Relaxed crystal structures

Ta2Al3 (C2/m), relaxed in r2SCAN:
{"group": "C2/m", "cell": {"a": 9.387, "b": 3.671, "c": 6.472, "beta": 132.62}, "sites": [["Ta", "4i", 0.4041, 0, 0.621], ["Al", "2a", 0, 0, 0], ["Al", "4i", 0.1977, 0, 0.7958]]}

Ba2Al7Si (P-4m2), relaxed in r2SCAN:
{"group": "P-4m2", "cell": {"a": 4.599, "c": 11.025}, "sites": [["Ba", "2g", 0, 0.5, 0.2549], ["Al", "1a", 0, 0, 0], ["Al", "1b", 0.5, 0.5, 0], ["Al", "1c", 0.5, 0.5, 0.5], ["Al", "2g", 0, 0.5, 0.6221], ["Al", "2g", 0, 0.5, 0.868], ["Si", "1d", 0, 0, 0.5]]}

Ba2Al7Si (P4mm), relaxed in r2SCAN:
{"group": "P4mm", "cell": {"a": 4.593, "c": 10.95}, "sites": [["Ba", "1a", 0, 0, 0], ["Ba", "1b", 0.5, 0.5, 0.4966], ["Al", "2c", 0.5, 0, 0.2553], ["Al", "2c", 0.5, 0, 0.746], ["Si", "1a", 0, 0, 0.3776], ["Al", "1a", 0, 0, 0.6142], ["Al", "1b", 0.5, 0.5, 0.8783], ["Al", "1b", 0.5, 0.5, 0.1269]]}

SrNiAl4 (Pmma), relaxed in r2SCAN:
{"group": "Pmma", "cell": {"a": 7.715, "b": 3.986, "c": 7.435}, "sites": [["Sr", "2e", 0.25, 0, 0.4075], ["Ni", "2e", 0.25, 0, 0.8336], ["Al", "2a", 0, 0, 0], ["Al", "2f", 0.25, 0.5, 0.056], ["Al", "4j", 0.0719, 0.5, 0.7368]]}

SrNiAl4 (Cmcm), relaxed in r2SCAN:
{"group": "Cmcm", "cell": {"a": 4.135, "b": 16.077, "c": 6.721}, "sites": [["Sr", "4c", 0, 0.1177, 0.25], ["Ni", "4c", 0, 0.7751, 0.25], ["Al", "8f", 0, 0.3063, 0.0566], ["Al", "4c", 0, 0.9189, 0.25], ["Al", "4b", 0, 0.5, 0]]}

SrCdAl3 (I-4m2), relaxed in r2SCAN:
{"group": "I-4m2", "cell": {"a": 4.463, "c": 11.569}, "sites": [["Sr", "2a", 0, 0, 0], ["Cd", "2c", 0, 0.5, 0.25], ["Al", "2d", 0, 0.5, 0.75], ["Al", "4e", 0, 0, 0.3873]]}

SrCdAl3 (I4mm), relaxed in r2SCAN:
{"group": "I4mm", "cell": {"a": 4.372, "c": 11.937}, "sites": [["Sr", "2a", 0, 0, 0], ["Cd", "2a", 0, 0, 0.3848], ["Al", "2a", 0, 0, 0.611], ["Al", "4b", 0, 0.5, 0.2423]]}
